Relaxed surfaces of SbCsAl2Te2 (P-4m2)

Miller indices refer to the conventional cell with roughly a = 4.3 Å, c = 10.8 Å. A slab's termination, or an adsorbate's site, needn't be the most stable one. Unless it was free, the lattice is the bulk crystal's, which may come from another functional.

A (001) slab (4 Al, 2 Cs, 2 Sb and 4 Te atoms), relaxed in r2SCAN+rVV10:
12
Lattice="6.0928 0 0 0 6.0928 0 0 0 27.3421" pbc="T T F"
Cs 0 0 8.587
Te 3.046 0 10.566
Te 0 3.046 10.566
Al 4.533 1.56 12.124
Al 1.56 4.533 12.124
Sb 0 0 13.614
Sb 3.046 3.046 13.728
Al 1.486 1.486 15.218
Al 4.606 4.606 15.218
Te 3.046 0 16.776
Te 0 3.046 16.776
Cs 3.046 3.046 18.755

A (001) slab (2 Al, 1 Cs, 1 Sb and 2 Te atoms), relaxed in r2SCAN+rVV10 with the first 3 atoms held:
6
Lattice="4.3082 0 0 0 4.3082 0 0 0 24.9665" pbc="T T F"
Te 2.154 2.154 10.566
Al 2.154 0 12.126
Sb 0 0 13.671
Cs 0 0 8.505
Al 0 2.154 15.28
Te 2.154 2.154 16.771

A (110) slab (10 Al, 5 Cs, 5 Sb and 10 Te atoms), relaxed in r2SCAN+rVV10:
30
Lattice="6.0928 0 0 0 10.9621 0 0 0 31.6119" pbc="T T F"
Cs 3.279 5.949 8.881
Sb 3.054 10.902 9.471
Te 0.227 7.833 9.627
Te 5.787 3.103 9.712
Al 1.509 1.606 10.732
Al 1.685 9.283 11.079
Al 4.511 1.3 11.164
Cs 0.015 5.569 12.592
Te 2.906 2.948 12.669
Sb 0.095 10.833 12.713
Te 3.1 7.792 12.782
Al 4.541 9.357 14.253
Al 1.429 1.462 14.354
Te 5.995 3.105 15.727
Sb 3.09 0 15.806
Cs 2.947 5.481 15.806
Te 5.995 7.857 15.885
Al 1.429 9.5 17.258
Al 4.541 1.605 17.359
Te 3.1 3.17 18.83
Sb 0.095 0.129 18.899
Te 2.906 8.014 18.942
Cs 0.015 5.393 19.019
Al 4.511 9.662 20.448
Al 1.685 1.679 20.533
Al 1.509 9.356 20.88
Te 5.787 7.859 21.9
Te 0.227 3.129 21.985
Sb 3.054 0.06 22.14
Cs 3.279 5.013 22.731

A (114) slab (12 Al, 6 Cs, 6 Sb and 12 Te atoms), relaxed in r2SCAN+rVV10:
36
Lattice="6.0928 0 0 0 16.3907 0 0 0 27.1097" pbc="T T F"
Te 0.251 3.101 8.12
Sb 0.13 7.392 8.128
Cs 0.003 15.667 8.355
Te 5.701 11.726 8.705
Al 5.058 5.2 8.888
Al 4.84 9.417 9.101
Te 3.112 0.686 10.172
Al 1.593 2.832 10.359
Al 1.385 7.169 10.505
Cs 2.799 13.156 10.488
Sb 3.031 5.047 10.559
Te 2.84 9.365 10.756
Te 6.04 14.867 12.214
Al 4.545 0.641 12.401
Sb 0.004 2.791 12.517
Cs 5.972 11.063 12.599
Al 4.542 4.946 12.742
Te 6.042 7.127 12.765
Te 2.996 12.603 14.344
Al 1.496 14.783 14.368
Cs 2.926 8.666 14.51
Sb 3.051 0.548 14.592
Al 1.498 2.698 14.708
Te 2.994 4.863 14.896
Te 5.886 10.364 16.354
Cs 5.846 6.573 16.622
Al 4.431 12.56 16.605
Sb 6.078 14.682 16.551
Al 4.64 0.507 16.751
Te 0.066 2.653 16.938
Al 1.794 10.313 18.008
Al 2.011 14.53 18.221
Te 2.654 8.004 18.405
Cs 3.049 4.063 18.755
Te 3.297 0.238 18.989
Sb 3.176 12.338 18.982
